Relaxed structures from a DFT study of Sn on Al's site in ScAl7N8 (Cm)

They can include metastable forms and reference structures, such as a clean host or a free molecule. Learned potentials proposed many of the starting structures, and made any amorphous part.

A periodic cell (Al55N64Sc8Sn, atomic moments summing to 0.7 μB), relaxed in r2SCAN:
128
Lattice="-10.0372 -6.3218 -0.0035 10.0372 -6.3218 0.0035 0.0141 -6.3218 10.9645" pbc="T T T"
N -2.942 -9.478 0.017
Al 0.05 -9.497 0.026
N 1.985 -9.486 0.007
Sc 5.017 -9.477 0.005
Sc -0.088 -6.322 0.011
N 2.031 -6.322 0.008
Al 5.042 -6.322 0.037
N 6.997 -6.322 0.022
N -2.943 -3.166 0.017
N 1.985 -3.158 0.007
Sc 5.017 -3.166 0.005
Al 0.05 -3.146 0.026
N -2.614 -6.321 0.06
Al 2.532 -7.883 0.946
Al 2.532 -4.76 0.946
Al -2.465 -11.056 0.951
Al 2.497 -11.064 0.962
N -0.58 -10.98 0.992
Al -2.367 -7.96 0.987
N -0.504 -8.042 1.025
Al -7.541 -7.901 0.959
Al 7.572 -7.909 0.954
N 4.426 -7.807 0.992
N 4.426 -4.836 0.991
Al -2.367 -4.683 0.987
N -0.503 -4.601 1.025
N -0.58 -1.663 0.992
N -5.68 -7.903 1.085
N -5.679 -4.741 1.084
Al -4.991 -11.081 2.749
N -3.08 -11.076 2.759
N 1.917 -11.053 2.775
Al 0.016 -11.048 2.761
Al -10.021 -7.917 2.757
N -8.12 -7.912 2.771
Al -4.977 -7.896 2.794
N -3.069 -7.891 2.764
Al 0.067 -7.93 2.776
N 1.965 -7.919 2.775
Al 5.047 -7.884 2.753
N 6.957 -7.89 2.763
N -3.068 -4.753 2.763
Al -4.976 -4.747 2.794
Al 0.067 -4.714 2.776
N 1.965 -4.724 2.775
Al 2.507 -12.643 3.65
N -0.627 -9.484 3.56
N -5.639 -6.322 3.558
N 4.402 -6.322 3.553
N -0.627 -3.159 3.56
Al -2.445 -12.644 3.662
N -0.531 -12.643 3.672
Al -7.45 -9.475 3.661
N -5.533 -9.485 3.674
Al -2.506 -9.489 3.653
Al 2.588 -9.49 3.665
N 4.504 -9.48 3.677
Al 7.531 -9.477 3.657
Al -2.427 -6.322 3.663
N -0.51 -6.322 3.666
Al 2.522 -6.322 3.654
N -2.954 -12.644 5.485
Al 0.037 -12.644 5.515
N 1.991 -12.644 5.505
Sc 5.017 -12.644 5.497
N -7.971 -9.474 5.477
Al -4.975 -9.47 5.505
N -3.026 -9.481 5.505
Sc -0.003 -9.484 5.489
N 2.066 -9.492 5.48
Al 5.062 -9.495 5.508
N 7.011 -9.485 5.508
Sc 10.035 -9.481 5.493
N -2.951 -6.322 5.483
Al 0.036 -6.322 5.518
N 1.991 -6.322 5.508
Sc 5.009 -6.322 5.491
Al -2.46 -14.208 6.428
Al 2.562 -14.238 6.43
Al -2.46 -11.079 6.428
Al 7.569 -11.079 6.437
Al -7.483 -11.039 6.419
Al 2.562 -11.049 6.43
N -5.603 -10.943 6.43
N 4.435 -8.023 6.433
Al -2.468 -7.887 6.434
Al 2.554 -7.926 6.423
N -0.578 -14.131 6.472
N -0.578 -11.156 6.472
N 4.445 -10.973 6.479
N -5.592 -7.992 6.476
N -0.591 -7.808 6.468
N -0.591 -4.835 6.468
N -3.075 -14.228 8.242
Al 0.061 -14.213 8.223
N 1.96 -14.214 8.237
N -8.135 -11.053 8.215
N -3.075 -11.06 8.243
Al 0.061 -11.074 8.223
N 1.96 -11.075 8.237
Al -4.991 -11.023 8.176
Al 5.048 -11.046 8.241
Al -4.989 -7.919 8.237
N -3.079 -7.922 8.248
Al 0.009 -7.895 8.226
N 1.902 -7.913 8.219
Al 5.047 -7.943 8.179
Al 0.009 -4.75 8.226
N 6.958 -11.044 8.252
N -5.687 -12.644 8.852
N -0.558 -12.644 8.99
N -5.641 -9.49 9.028
N 4.396 -9.475 9.032
N -0.627 -6.322 9.027
Al -2.434 -15.795 9.149
N -0.521 -15.797 9.149
Al 2.512 -15.81 9.118
Al -7.54 -12.644 9.07
Al -2.424 -12.644 9.104
Al 7.525 -12.644 9.131
Al -2.434 -9.492 9.15
N -0.521 -9.491 9.149
Al 2.512 -9.478 9.118
Al 2.571 -12.644 9.156
N 4.497 -12.644 9.157
N -7.945 -12.643 10.942
Sn -4.916 -12.645 10.906
Sc 10.042 -12.643 10.962

A periodic cell (Al27N32Sc4Sn, charge +1), relaxed in HSE06:
64
Lattice="-5.0116 6.3218 5.4805 5.0116 6.3218 -5.4805 -5.0257 6.3218 -5.484" pbc="T T T"
Al 0.019 11.047 -8.2
N -0.636 9.474 -7.411
Al -2.522 9.478 -7.325
Al -2.45 12.642 -7.304
N -0.536 12.642 -7.298
Al -2.522 15.807 -7.325
Sn 0.007 6.319 -5.472
N 2.09 6.32 -5.469
Al -4.992 9.479 -5.463
N -3.05 9.492 -5.473
Sc -0.007 9.529 -5.485
N 2.055 9.468 -5.477
N -2.979 12.642 -5.488
Al -4.992 15.805 -5.463
N -3.05 15.793 -5.473
Al -2.531 7.92 -4.518
Al 2.598 7.944 -4.517
N -5.57 7.988 -4.489
N -5.614 10.962 -4.52
Al -2.48 11.084 -4.547
N -0.599 11.162 -4.495
Al -2.48 14.201 -4.547
N -5.614 14.322 -4.52
N -5.569 17.296 -4.49
N -0.64 7.909 -4.43
Al -4.988 11.009 -2.783
Al -4.988 14.275 -2.783
N -3.091 4.721 -2.706
Al 0.034 4.735 -2.685
N 1.939 4.754 -2.73
Al -4.993 7.914 -2.719
N -3.091 7.919 -2.705
Al 0.033 7.906 -2.685
N 1.939 7.887 -2.73
N -3.083 11.052 -2.725
Al 0.026 11.076 -2.741
N -3.083 14.231 -2.725
N -5.587 12.642 -1.952
N -0.62 6.32 -1.942
N -5.648 9.488 -1.931
Al -7.512 12.642 -1.87
Al -2.46 12.642 -1.884
N -0.593 12.642 -1.935
N -0.527 3.145 -1.813
Al -2.439 3.153 -1.82
Al -2.513 6.32 -1.838
Al -2.439 9.487 -1.82
N -0.526 9.496 -1.813
Al -4.988 6.32 0.029
N -3.034 6.321 0.017
Sc -0.017 6.32 0
Sc -5.019 9.434 -0.004
N -2.957 9.494 0.003
Sc -10.029 12.642 -0.004
N -7.931 12.642 -0.005
Al -2.468 4.723 0.937
Al -2.467 7.917 0.937
N -5.61 7.801 0.985
Al -7.542 11.043 0.962
Al -2.413 11.018 0.964
N -5.651 11.052 1.051
N -3.084 4.743 2.745
Al -4.986 7.887 2.739
N -3.084 7.897 2.745

A periodic cell (Al27N32Sc4Sn, net moment 1 μB), relaxed in HSE06:
64
Lattice="-5.0116 6.3218 5.4805 5.0116 6.3218 -5.4805 -5.0257 6.3218 -5.484" pbc="T T T"
Al 0.035 11.036 -8.179
N -0.648 9.473 -7.404
Al -2.528 9.478 -7.321
Al -2.455 12.637 -7.305
N -0.544 12.634 -7.297
Al -2.527 15.808 -7.325
N -2.99 6.338 -5.495
Sn 0.053 6.482 -5.525
Sc -0.006 9.44 -5.473
Al -4.999 9.48 -5.486
N -3.074 9.5 -5.482
N 2.073 9.465 -5.476
Sc -5.035 12.638 -5.454
N -2.97 12.643 -5.484
N -3.026 15.805 -5.467
Al -4.966 15.802 -5.438
Al -2.471 11.071 -4.552
Al -2.599 7.923 -4.498
Al 2.622 7.936 -4.519
N -5.542 8.007 -4.476
N -5.62 10.944 -4.541
N -0.591 11.14 -4.52
Al -2.469 14.206 -4.55
N -5.608 14.326 -4.513
N -5.532 17.265 -4.454
N -0.763 7.978 -4.298
Al -5.005 10.998 -2.799
Al 0.018 11.063 -2.758
Al -5.003 14.247 -2.752
N -3.074 4.728 -2.702
Al 0.026 4.763 -2.71
N 1.935 4.753 -2.726
Al -5.002 7.912 -2.701
N -3.12 7.917 -2.662
N 1.931 7.885 -2.728
N -3.086 11.048 -2.728
N -3.08 14.225 -2.736
Al 0.013 7.918 -2.645
N -5.672 12.595 -2.064
N -0.575 12.645 -1.984
N -0.616 6.321 -1.901
N -5.657 9.483 -1.927
Al -7.551 12.633 -1.876
Al -2.442 12.638 -1.882
Al -2.443 3.148 -1.824
N -0.532 3.151 -1.842
Al -2.508 6.323 -1.822
Al -2.442 9.488 -1.806
N -0.528 9.516 -1.769
Al -4.991 6.314 0.028
N -3.037 6.32 0.027
Sc -5.029 9.493 0.001
N -2.963 9.493 0.015
N -2.704 12.606 0.029
Sc -0.09 12.629 -0.004
Al -2.471 4.718 0.937
Al -2.464 7.918 0.942
Al -7.529 11.091 0.948
N -5.6 7.821 0.96
Al -2.378 10.999 0.981
N -5.632 11.154 1.014
N -3.106 4.722 2.734
Al -4.983 7.894 2.717
N -3.094 7.908 2.739

A periodic cell (Al27N32Sc4Sn, charge -1), relaxed in HSE06:
64
Lattice="-5.0116 6.3218 5.4805 5.0116 6.3218 -5.4805 -5.0257 6.3218 -5.484" pbc="T T T"
Al -0.006 11.043 -8.172
N -0.652 9.466 -7.409
Al -2.528 9.478 -7.343
Al -2.46 12.646 -7.318
N -0.553 12.652 -7.299
Al -2.527 15.8 -7.328
Sc 4.867 6.343 -5.497
N 2.585 6.388 -5.472
Sc -0.003 9.428 -5.49
N -3.006 9.476 -5.478
N 2.065 9.461 -5.471
Sc -5.022 12.644 -5.453
N -2.957 12.635 -5.489
N -3.1 15.763 -5.506
Al -4.938 9.479 -5.429
Al -2.452 11.07 -4.556
Al -2.454 14.221 -4.565
N -5.614 14.338 -4.56
Al -2.526 7.848 -4.54
N -0.633 7.787 -4.475
Al 2.687 7.964 -4.507
N -5.593 10.955 -4.524
N -0.573 11.115 -4.548
N -5.506 17.259 -4.471
N -5.475 8.044 -4.422
Al 0.039 11.054 -2.787
Al -5.016 14.271 -2.811
Al -0.009 4.704 -2.652
N 1.922 4.758 -2.749
Al -4.965 7.939 -2.672
N -3.066 7.908 -2.695
Al 0.026 7.861 -2.731
N 1.939 7.883 -2.742
Al -5.006 11.053 -2.747
N -3.072 11.064 -2.746
N -3.083 14.232 -2.743
N -3.154 4.723 -2.63
N -5.722 12.696 -2.129
N -0.539 12.63 -2.036
N -0.611 6.311 -1.895
N -5.66 9.503 -1.906
N -0.532 9.48 -1.865
Al -7.569 12.65 -1.895
Al -2.41 12.65 -1.878
Al -2.432 3.148 -1.819
Al -2.506 6.31 -1.824
Al -2.441 9.495 -1.83
N -0.517 3.105 -1.743
Al -4.98 6.315 0.017
N -3.025 6.318 0.027
N -2.912 9.497 -0.002
Al 0.018 9.476 -0.021
Sc -5.007 9.562 0.031
Sn -4.97 12.408 -0.048
N -8.007 12.61 -0.029
Al -2.449 4.714 0.934
N -5.588 7.811 0.934
Al -2.462 7.926 0.931
Al -2.373 11.055 0.929
Al -7.671 11.016 0.993
N -5.889 10.874 1.254
N -3.092 4.716 2.72
Al -4.993 7.902 2.7
N -3.115 7.931 2.718

A periodic cell (Al27N32Sc4Sn, charge -2, net moment 1 μB), relaxed in HSE06:
64
Lattice="-5.0116 6.3218 5.4805 5.0116 6.3218 -5.4805 -5.0257 6.3218 -5.484" pbc="T T T"
Al 0.029 11.052 -8.139
N -0.661 9.492 -7.403
Al -2.524 9.48 -7.314
Al -2.467 12.642 -7.262
N -0.553 12.643 -7.264
Al -2.524 15.805 -7.313
Sc -0.012 9.322 -5.462
Al -4.948 9.429 -5.463
N -3.028 9.465 -5.468
N -3.025 15.818 -5.465
Al -4.946 15.856 -5.463
N 2.52 6.32 -5.423
N 2.071 9.439 -5.443
N -2.988 12.641 -5.445
Sc -5.076 12.642 -5.271
N -5.601 10.839 -4.555
Al -2.452 11.056 -4.552
N -0.575 11.112 -4.555
Al -2.451 14.225 -4.552
N -5.6 14.446 -4.555
Al -2.542 7.871 -4.483
Al 2.669 7.93 -4.484
N -5.481 7.989 -4.429
N -5.482 17.295 -4.428
N -0.724 7.885 -4.254
Al -5.018 11.007 -2.774
Al 0.004 11.05 -2.788
Al -5.017 14.277 -2.774
N 1.939 4.765 -2.699
Al -4.982 7.911 -2.659
N 1.939 7.876 -2.698
N -3.068 11.043 -2.74
N -3.068 14.242 -2.74
N -3.096 4.737 -2.633
Al 0.017 4.758 -2.608
N -3.097 7.903 -2.631
Al 0.017 7.883 -2.607
N -5.841 12.642 -2.57
Al -7.567 12.642 -1.961
N -0.573 12.643 -2.036
N -5.673 9.471 -1.922
Al -2.447 12.642 -1.859
Al -2.439 3.143 -1.786
N -0.531 3.113 -1.78
Al -2.48 6.319 -1.766
N -0.591 6.32 -1.765
Al -2.438 9.497 -1.788
N -0.53 9.528 -1.778
Sn -4.913 12.64 -0.199
N -7.979 12.644 -0.056
Al -4.975 6.321 0.046
N -2.94 9.523 0.036
Sc -5.022 9.641 0.018
Sc -0.124 12.641 -0.022
N -3.017 6.321 0.074
N -5.586 7.853 0.926
Al -2.444 4.694 0.968
Al -2.443 7.948 0.968
Al -2.343 11.032 0.996
Al -7.554 11.095 0.995
N -5.736 11.079 1.225
N -3.14 4.684 2.735
Al -5.007 7.913 2.692
N -3.14 7.956 2.735

A periodic cell (Al27N32Sc4Sn, charge -3), relaxed in HSE06:
64
Lattice="-5.0116 6.3218 5.4805 5.0116 6.3218 -5.4805 -5.0257 6.3218 -5.484" pbc="T T T"
Al 0.026 11.047 -8.116
N -0.676 9.494 -7.401
Al -2.533 9.481 -7.32
Al -2.479 12.638 -7.258
N -0.569 12.632 -7.257
Al -2.536 15.799 -7.315
N 2.544 6.296 -5.46
Al -4.968 9.423 -5.467
N -3.063 9.469 -5.495
N -3.009 15.834 -5.453
Sc -0.02 9.223 -5.443
N 2.082 9.431 -5.441
N -2.984 12.639 -5.439
Al -4.927 15.881 -5.437
Sc -5.075 12.629 -5.215
Al -2.418 11.03 -4.58
N -0.545 11.112 -4.586
Al -2.441 14.229 -4.554
N -5.584 14.465 -4.556
Al -2.578 7.895 -4.464
Al 2.647 7.905 -4.503
N -5.597 10.815 -4.525
N -5.492 7.965 -4.44
N -5.479 17.311 -4.404
N -0.845 8.088 -4.106
N -3.023 11.014 -2.784
Al 0.003 11.037 -2.812
Al -5.027 14.29 -2.765
N 1.935 4.767 -2.708
Al -5.012 7.893 -2.658
N 1.926 7.866 -2.702
Al -4.999 11.005 -2.704
N -5.853 12.654 -2.65
N -3.068 14.228 -2.739
N -3.095 4.735 -2.627
Al 0.013 4.779 -2.606
N -3.146 7.887 -2.598
Al 0.002 7.902 -2.567
N -0.555 12.646 -2.061
Al -7.558 12.65 -1.965
N -5.703 9.434 -1.934
Al -2.42 12.61 -1.897
Al -2.447 3.136 -1.782
N -0.542 3.119 -1.792
Al -2.477 6.322 -1.757
Al -2.418 9.482 -1.802
N -0.587 6.324 -1.724
N -0.509 9.561 -1.724
Sn -4.851 12.55 -0.326
N -7.983 12.655 -0.058
Al -4.968 6.327 0.048
N -2.93 9.509 0.031
Sc -5.013 9.689 -0.018
Sc -0.121 12.629 -0.042
N -3.006 6.316 0.082
N -5.582 7.87 0.915
Al -2.437 4.68 0.977
Al -2.428 7.946 0.967
Al -2.341 11.02 0.984
Al -7.531 11.123 1
N -5.717 11.136 1.224
N -3.14 4.686 2.739
Al -5.006 7.924 2.674
N -3.142 7.959 2.726

A periodic cell (Al27N32Sc4Sn, charge -5), relaxed in HSE06:
64
Lattice="-5.0116 6.3218 5.4805 5.0116 6.3218 -5.4805 -5.0257 6.3218 -5.484" pbc="T T T"
Al -0.032 11.039 -8.116
N -0.671 9.452 -7.385
Al -2.531 9.463 -7.313
Al -2.48 12.64 -7.258
N -0.591 12.641 -7.259
Sc 0.041 9.215 -5.462
Al -4.986 9.419 -5.472
N -3.105 9.481 -5.517
N 2.15 9.473 -5.476
N -3.103 15.803 -5.51
Al -4.985 15.866 -5.466
Sn 0.45 6.316 -5.447
N -2.978 12.64 -5.438
Sc -5.072 12.641 -5.27
Al -2.403 11.003 -4.596
N -0.527 11.112 -4.623
Al -2.407 14.275 -4.596
Al -2.654 7.912 -4.479
Al 2.622 7.899 -4.543
N -5.564 10.834 -4.545
N -5.562 14.448 -4.542
N -5.486 7.978 -4.415
N -5.491 17.308 -4.413
N -0.998 8.326 -4.071
N -3.024 11.018 -2.79
Al 0.022 11.023 -2.845
N -3.026 14.261 -2.788
N 1.98 4.749 -2.69
Al 0.04 4.784 -2.705
Al 0.043 7.856 -2.708
N 1.984 7.891 -2.688
Al -4.984 11.048 -2.737
N -5.87 12.64 -2.694
Al -4.986 14.232 -2.734
N -3.186 4.758 -2.589
Al -5.044 7.922 -2.635
N -3.19 7.873 -2.589
N -0.509 12.641 -2.139
Al -7.526 12.642 -1.951
Al -2.389 12.64 -1.963
N -5.683 9.51 -1.904
Al -2.38 9.45 -1.856
N -0.499 3.094 -1.77
Al -2.391 3.18 -1.845
Al -2.494 6.318 -1.783
N -0.592 6.321 -1.802
Al -7.543 9.499 -1.828
N -0.489 9.549 -1.762
N -2.261 12.65 -0.109
Sc -0.146 12.641 -0.073
Al -4.943 6.322 0.022
N -2.855 9.484 -0.002
Sc -4.963 9.747 0.014
N -7.989 12.643 -0.049
N -2.978 6.319 0.067
N -5.541 7.855 0.859
Al -2.398 11.066 0.929
Al -2.398 4.701 0.969
Al -2.396 7.938 0.967
Al -7.663 11.051 1.001
N -5.993 10.678 1.385
Al -4.99 7.936 2.635
N -3.125 4.685 2.717
N -3.125 7.955 2.716

A periodic cell (Al27N32Sc4Sn, charge -4, net moment 1 μB), relaxed in HSE06:
64
Lattice="-5.0116 6.3218 5.4805 5.0116 6.3218 -5.4805 -5.0257 6.3218 -5.484" pbc="T T T"
Al 0.034 11.063 -8.137
N -0.669 9.522 -7.429
Al -2.516 9.469 -7.311
N -0.56 12.633 -7.255
Al -2.473 12.64 -7.24
Sc -0.035 9.2 -5.474
Al -4.938 9.387 -5.474
N -3.027 9.453 -5.477
N -2.997 15.842 -5.456
Al -4.916 15.911 -5.456
N -3.071 6.332 -5.448
N 2.536 6.311 -5.413
N 2.057 9.425 -5.434
N -2.975 12.641 -5.421
Sc -5.085 12.635 -5.149
N -5.598 10.768 -4.572
Al -2.413 11.033 -4.565
N -0.54 11.097 -4.589
Al -2.425 14.238 -4.553
N -5.587 14.516 -4.589
Al -2.545 7.864 -4.452
Al 2.644 7.908 -4.48
N -5.5 7.966 -4.433
N -5.497 17.315 -4.412
N -0.782 8.005 -4.12
N -5.827 12.65 -2.924
Al -5.01 10.981 -2.755
N -3.036 11 -2.78
Al 0.008 11.057 -2.809
Al -5.018 14.307 -2.79
N -3.059 14.262 -2.759
N 1.939 4.764 -2.674
Al -4.989 7.88 -2.67
N 1.934 7.874 -2.672
N -3.089 4.74 -2.611
Al 0.022 4.776 -2.572
N -3.117 7.89 -2.592
Al 0.015 7.893 -2.547
N -0.616 12.645 -2.078
N -5.687 9.409 -1.958
Al -7.442 12.639 -1.915
Al -2.507 12.625 -1.852
Al -2.438 3.137 -1.775
N -0.529 3.096 -1.783
Al -7.526 9.492 -1.828
Al -2.426 9.491 -1.781
Al -2.46 6.321 -1.744
N -0.58 6.324 -1.694
N -0.514 9.571 -1.742
Sn -5.053 12.583 -0.464
Sc -0.161 12.634 -0.058
Al -4.962 6.323 0.047
N -2.958 9.524 0.045
Sc -5.044 9.733 -0.024
N -3.007 6.318 0.086
N -5.564 7.876 0.903
Al -2.428 4.683 0.983
Al -2.42 7.949 0.981
Al -2.364 11.039 1.003
Al -7.522 11.133 1.013
N -5.713 11.115 1.275
Al -4.999 7.904 2.675
N -3.126 4.703 2.754
N -3.124 7.936 2.752

A periodic cell (Al27N32Sc4Sn, charge +1), relaxed in DD-RSH-CAM:
64
Lattice="-5.0116 6.3218 5.4805 5.0116 6.3218 -5.4805 -5.0257 6.3218 -5.484" pbc="T T T"
Al 0.018 11.046 -8.202
N -0.637 9.475 -7.412
Al -2.522 9.478 -7.325
Al -2.448 12.642 -7.305
N -0.536 12.642 -7.298
Al -2.522 15.807 -7.325
Sn 0.005 6.319 -5.472
N 2.088 6.32 -5.469
Al -4.993 9.479 -5.461
N -3.049 9.492 -5.472
Sc -0.006 9.53 -5.485
N 2.056 9.468 -5.477
N -2.978 12.643 -5.488
Al -4.993 15.805 -5.46
N -3.049 15.793 -5.473
Al -2.528 7.92 -4.518
Al 2.598 7.944 -4.517
N -5.572 7.989 -4.489
N -5.614 10.961 -4.519
Al -2.478 11.085 -4.547
N -0.599 11.163 -4.494
Al -2.478 14.2 -4.546
N -5.613 14.322 -4.519
N -5.571 17.295 -4.489
N -0.639 7.91 -4.431
Al -4.989 11.008 -2.784
Al -4.989 14.276 -2.783
N -3.092 4.721 -2.707
Al 0.032 4.735 -2.687
N 1.937 4.753 -2.73
Al -4.993 7.915 -2.721
N -3.092 7.919 -2.706
Al 0.032 7.905 -2.687
N 1.937 7.888 -2.73
N -3.085 11.052 -2.726
Al 0.025 11.078 -2.742
N -3.085 14.231 -2.726
N -5.587 12.642 -1.951
N -0.62 6.32 -1.943
N -5.648 9.487 -1.932
Al -7.51 12.642 -1.87
Al -2.461 12.642 -1.884
N -0.595 12.642 -1.935
N -0.527 3.145 -1.813
Al -2.438 3.153 -1.821
Al -2.513 6.32 -1.839
Al -2.437 9.487 -1.821
N -0.526 9.496 -1.813
Al -4.989 6.32 0.031
N -3.033 6.321 0.017
Sc -0.015 6.32 0
Sc -5.018 9.433 -0.003
N -2.956 9.493 0.003
Sc -10.031 12.642 -0.003
N -7.93 12.642 -0.004
Al -2.465 4.723 0.938
Al -2.465 7.918 0.939
N -5.61 7.8 0.986
Al -7.539 11.043 0.962
Al -2.413 11.017 0.964
N -5.651 11.052 1.05
N -3.085 4.744 2.745
Al -4.986 7.885 2.738
N -3.085 7.897 2.746

A periodic cell (Al27N32Sc4Sn, net moment 1 μB), relaxed in DD-RSH-CAM:
64
Lattice="-5.0116 6.3218 5.4805 5.0116 6.3218 -5.4805 -5.0257 6.3218 -5.484" pbc="T T T"
Al 0.033 11.036 -8.183
N -0.649 9.476 -7.406
Al -2.529 9.478 -7.321
Al -2.453 12.637 -7.306
N -0.543 12.635 -7.298
Al -2.527 15.809 -7.326
N -2.99 6.338 -5.494
Sn 0.047 6.477 -5.523
Sc -0.004 9.443 -5.475
Al -4.999 9.481 -5.482
N -3.073 9.5 -5.481
N 2.075 9.468 -5.476
Sc -5.034 12.638 -5.455
N -2.968 12.643 -5.485
N -3.026 15.804 -5.468
Al -4.968 15.801 -5.435
Al -2.469 11.072 -4.552
Al -2.594 7.924 -4.497
Al 2.621 7.937 -4.521
N -5.545 8.009 -4.476
N -5.619 10.945 -4.54
N -0.591 11.141 -4.518
Al -2.466 14.205 -4.55
N -5.607 14.326 -4.511
N -5.535 17.264 -4.456
N -0.761 7.977 -4.3
Al -5.007 10.997 -2.8
Al 0.018 11.065 -2.758
Al -5.003 14.249 -2.751
N -3.075 4.729 -2.703
Al 0.025 4.763 -2.71
N 1.934 4.753 -2.727
Al -5.001 7.914 -2.704
N -3.121 7.918 -2.664
N 1.929 7.886 -2.729
N -3.087 11.048 -2.728
N -3.08 14.225 -2.737
Al 0.011 7.918 -2.647
N -5.672 12.594 -2.062
N -0.578 12.644 -1.983
N -0.617 6.322 -1.903
N -5.658 9.483 -1.928
Al -7.548 12.633 -1.876
Al -2.443 12.639 -1.881
Al -2.441 3.148 -1.824
N -0.532 3.15 -1.84
Al -2.509 6.324 -1.823
Al -2.44 9.488 -1.806
N -0.527 9.516 -1.769
Al -4.992 6.313 0.029
N -3.036 6.321 0.027
Sc -5.028 9.489 0
N -2.961 9.493 0.016
N -2.708 12.605 0.03
Sc -0.091 12.629 -0.003
Al -2.468 4.719 0.938
Al -2.461 7.919 0.944
Al -7.528 11.09 0.948
N -5.6 7.818 0.962
Al -2.377 10.999 0.98
N -5.633 11.149 1.015
N -3.107 4.723 2.734
Al -4.984 7.892 2.717
N -3.095 7.908 2.74

A periodic cell (Al27N32Sc4Sn, charge -1), relaxed in DD-RSH-CAM:
64
Lattice="-5.0116 6.3218 5.4805 5.0116 6.3218 -5.4805 -5.0257 6.3218 -5.484" pbc="T T T"
Al -0.003 11.04 -8.177
N -0.653 9.466 -7.412
Al -2.529 9.477 -7.341
Al -2.458 12.644 -7.32
N -0.551 12.651 -7.303
Al -2.525 15.801 -7.325
Sc 4.863 6.343 -5.494
N 2.597 6.389 -5.472
Sc -0.006 9.432 -5.49
N -3.011 9.479 -5.477
N 2.062 9.462 -5.465
Sc -5.022 12.642 -5.459
N -2.958 12.633 -5.493
Al -5.006 15.793 -5.498
N -3.099 15.761 -5.502
Al -4.944 9.483 -5.431
Al -2.453 11.072 -4.556
Al -2.456 14.216 -4.565
N -5.612 14.333 -4.556
N -0.635 7.79 -4.471
Al -2.527 7.851 -4.541
Al 2.689 7.962 -4.51
N -5.595 10.957 -4.52
N -0.576 11.119 -4.545
N -5.511 17.254 -4.471
N -5.477 8.05 -4.425
Al 0.041 11.057 -2.788
Al -5.016 14.27 -2.808
Al -0.012 4.703 -2.655
N 1.923 4.755 -2.75
Al -4.964 7.94 -2.68
N -3.065 7.907 -2.695
Al 0.029 7.862 -2.729
N 1.943 7.884 -2.742
Al -5.004 11.055 -2.745
N -3.067 11.062 -2.745
N -3.08 14.232 -2.74
N -3.153 4.722 -2.631
N -5.724 12.697 -2.121
N -0.537 12.629 -2.037
N -0.615 6.311 -1.902
N -5.658 9.5 -1.909
N -0.528 9.482 -1.861
Al -2.407 12.649 -1.875
Al -7.568 12.65 -1.894
Al -2.435 3.148 -1.811
Al -2.508 6.31 -1.822
Al -2.434 9.493 -1.83
N -0.52 3.104 -1.749
Al -4.986 6.319 0.02
N -3.03 6.318 0.027
N -2.908 9.492 -0.004
Sc -5.001 9.564 0.026
Sn -4.988 12.41 -0.048
N -8.008 12.611 -0.025
Al -2.449 4.715 0.935
N -5.59 7.816 0.936
Al -2.458 7.924 0.93
Al -2.374 11.055 0.924
Al -7.669 11.015 0.994
N -5.89 10.882 1.25
N -3.091 4.716 2.721
Al -4.988 7.898 2.7
N -3.112 7.93 2.716

A periodic cell (Al27N32Sc4Sn, charge -2, net moment 1 μB), relaxed in DD-RSH-CAM:
64
Lattice="-5.0116 6.3218 5.4805 5.0116 6.3218 -5.4805 -5.0257 6.3218 -5.484" pbc="T T T"
Al 0.028 11.051 -8.143
N -0.661 9.492 -7.405
Al -2.524 9.481 -7.315
Al -2.466 12.642 -7.265
N -0.553 12.643 -7.267
Al -2.524 15.804 -7.314
Sc -0.01 9.333 -5.464
Al -4.949 9.435 -5.459
N -3.028 9.468 -5.469
N -3.025 15.816 -5.466
Al -4.947 15.851 -5.459
N 2.521 6.32 -5.421
N 2.072 9.44 -5.443
N -2.986 12.641 -5.447
Sc -5.075 12.643 -5.278
N -5.601 10.843 -4.555
Al -2.451 11.058 -4.551
Al -2.45 14.223 -4.551
N -5.6 14.442 -4.555
Al -2.539 7.875 -4.483
Al 2.672 7.931 -4.486
N -0.577 11.116 -4.549
N -5.481 7.993 -4.43
N -5.482 17.291 -4.429
N -0.724 7.893 -4.255
Al -5.02 11.009 -2.776
Al 0.005 11.052 -2.785
Al -5.02 14.275 -2.775
N 1.937 4.764 -2.7
Al -4.983 7.913 -2.663
N 1.938 7.877 -2.699
N -3.069 11.044 -2.74
N -3.068 14.241 -2.74
N -3.098 4.736 -2.634
Al 0.014 4.757 -2.61
N -3.098 7.904 -2.632
Al 0.015 7.884 -2.609
N -5.842 12.642 -2.567
Al -7.565 12.642 -1.963
N -0.573 12.643 -2.033
N -5.673 9.47 -1.924
Al -2.446 12.642 -1.857
Al -2.437 3.143 -1.786
N -0.53 3.111 -1.777
Al -2.483 6.319 -1.768
N -0.594 6.32 -1.772
Al -2.435 9.498 -1.788
N -0.529 9.53 -1.775
Sn -4.916 12.64 -0.184
N -7.977 12.645 -0.053
Al -4.977 6.321 0.046
N -2.939 9.522 0.036
Sc -5.021 9.631 0.016
Sc -0.127 12.641 -0.018
N -3.017 6.321 0.072
N -5.587 7.849 0.931
Al -2.442 4.694 0.969
Al -2.441 7.947 0.969
Al -2.341 11.031 0.995
Al -7.551 11.091 0.996
N -5.736 11.071 1.224
N -3.141 4.684 2.735
Al -5.006 7.911 2.695
N -3.14 7.956 2.735
